Relaxed point defects in LiSi6N4 (Cc)

Each is one defect in a periodic cell, named by the atoms that it adds and removes. Nearby atoms may have rearranged, and its site needn't be the most stable one. Unless it was free, the lattice is the bulk crystal's, which may come from another functional.

One N vacancy (Li16N63Si96), relaxed in r2SCAN:
175
Lattice="-9.7123 0 0.0073 -4.8826 0 10.5806 7.3239 22.365 -15.8709" pbc="T T T"
N 0.705 22.101 -15.17
N 5.559 21.893 -15.145
Si 3.813 21.61 -15.025
Si -1.015 21.652 -15.023
Li 1.308 20.063 -14.081
Li 6.219 20.062 -14.097
Li -1.084 20.07 -12.402
Li 3.761 20.064 -12.408
N -3.839 20.09 -12.068
N 1.008 20.104 -12.057
Si -3.487 18.547 -11.485
Si 1.366 18.556 -11.486
Si -3.466 21.599 -11.456
Si 1.388 21.617 -11.459
N -1.756 18.25 -11.314
N 3.098 18.252 -11.322
N -1.724 21.899 -11.328
N 3.128 21.907 -11.339
N -4.183 18.262 -9.898
N 0.674 18.264 -9.898
N -4.16 21.886 -9.865
N 0.697 21.894 -9.862
Si -4.154 14.904 -9.667
Si 0.706 14.901 -9.676
Si -1.067 18.527 -9.721
Si 3.79 18.527 -9.729
Si -1.043 21.589 -9.731
Si 3.81 21.592 -9.74
N -1.432 20.07 -9.14
N 3.433 20.071 -9.149
Si -3.494 17.029 -8.837
Si 1.363 17.025 -8.841
Li -3.543 20.06 -8.774
Li 1.331 20.055 -8.8
N 3.079 17.327 -8.652
N -1.777 17.323 -8.649
Si -4.938 13.589 -7.907
Si -0.082 13.594 -7.913
N -4.205 17.413 -7.288
N 0.651 17.388 -7.286
Si -5.906 17.041 -7.075
Si -1.053 17.035 -7.078
Li -5.971 20.077 -7.094
Li -1.094 20.072 -7.112
Si -3.299 12.179 -7.036
Si 1.557 12.187 -7.038
N 1.004 20.103 -6.768
N -3.877 20.127 -6.697
Si -4.158 10.154 -6.171
Si 0.703 10.169 -6.162
Si -0.902 14.88 -6.151
Si -3.501 18.565 -6.181
Si 1.353 18.557 -6.196
Si 1.372 21.617 -6.166
Si -3.475 21.658 -6.162
Si -5.752 14.883 -6.149
N -6.627 18.26 -6.021
N -1.769 18.265 -6.03
N -6.601 21.933 -6.03
N -1.736 21.924 -6.04
Si -2.511 8.772 -5.269
Si 2.344 8.776 -5.27
Si -2.539 13.498 -5.273
Si 2.318 13.506 -5.275
N -4.191 18.249 -4.603
N 0.657 18.281 -4.605
Si -5.725 10.173 -4.387
Si -0.874 10.181 -4.396
Si -4.161 14.896 -4.378
Si 0.695 14.908 -4.387
Si -5.921 18.544 -4.435
Si -1.086 18.545 -4.433
N -6.219 20.11 -3.867
N -1.469 20.092 -3.86
Si 1.348 17.036 -3.555
Si -3.334 7.495 -3.507
Si 1.523 7.491 -3.508
Si -6.59 12.193 -3.517
Si -1.731 12.198 -3.517
Si -3.503 17.019 -3.546
N -1.788 17.333 -3.363
N -6.651 17.357 -3.356
Si -4.985 8.846 -2.616
Si -0.116 8.866 -2.632
Si -4.95 13.585 -2.62
Si -0.091 13.594 -2.625
N -6.63 4.115 -2.004
N -1.778 4.12 -1.972
N -4.217 17.388 -1.997
N 0.639 17.38 -2
Si -8.369 3.854 -1.808
Si -3.518 3.856 -1.806
Si -5.921 17.036 -1.791
Si -1.066 17.03 -1.793
Si -6.609 7.445 -1.709
Si -1.74 7.472 -1.742
Si -8.167 12.186 -1.742
Si -3.31 12.178 -1.747
N -8.702 2.312 -1.21
N -3.901 2.315 -1.211
Li -6.002 2.33 -1.096
Li -1.158 2.32 -0.935
Si -5.945 5.301 -0.901
Si -1.085 5.357 -0.912
Si -9.03 10.169 -0.868
Si -4.174 10.161 -0.872
Si -5.77 14.879 -0.865
Si -0.917 14.876 -0.864
N -9.082 5.031 -0.712
N -4.228 5.046 -0.724
Si -7.388 8.779 0.028
Si -2.535 8.768 0.023
Si -7.411 13.508 0.021
Si -2.553 13.495 0.019
N -6.662 4.738 0.618
N -1.807 4.986 0.638
Li -8.914 2.301 0.775
Li -3.433 2.301 0.789
Si -3.514 5.329 0.848
Si -8.33 5.275 0.852
Si -5.747 10.183 0.901
Si -0.887 10.168 0.898
N -1.386 2.283 1.136
Si -1.108 3.838 1.738
Si -1.085 0.755 1.777
Si -5.901 0.908 1.816
Si -5.919 3.666 1.785
Si -8.176 7.45 1.763
Si -3.363 7.481 1.783
Si -6.605 12.201 1.774
Si -1.746 12.189 1.775
N -9.051 0.498 1.91
N -4.176 0.536 1.887
N -9.086 4.103 1.916
N -4.208 4.052 1.887
Si -9.826 8.833 2.65
Si -4.991 8.866 2.665
N -6.648 4.05 3.327
N -1.793 4.111 3.318
N -6.623 0.537 3.378
N -1.766 0.493 3.37
Si -8.377 0.789 3.512
Si -3.501 0.788 3.505
Si -8.401 3.833 3.513
Si -3.523 3.835 3.505
Si -6.611 7.459 3.546
Si -1.761 7.473 3.539
N -8.774 2.305 4.099
N -3.893 2.306 4.097
Li -10.85 2.313 4.432
Si -5.957 5.337 4.364
Si -10.812 5.365 4.371
Li -5.984 2.311 4.477
N -4.242 5.048 4.549
N -9.094 5.061 4.561
N -11.526 4.999 5.916
N -6.666 4.987 5.916
Li -8.425 2.303 6.118
Li -3.564 2.303 6.117
Si -8.365 5.357 6.132
Si -3.518 5.354 6.124
N -11.17 2.287 6.447
N -6.326 2.285 6.468
Si -10.795 0.766 7.034
Si -10.815 3.836 6.993
Si -5.967 3.831 7.018
Si -5.945 0.767 7.057
N -9.054 0.477 7.18
N -4.203 0.476 7.178
N -9.086 4.133 7.181
N -4.235 4.13 7.179
N -11.485 0.503 8.631
N -6.636 0.5 8.659
Si -13.228 0.781 8.773
Si -8.378 0.786 8.773
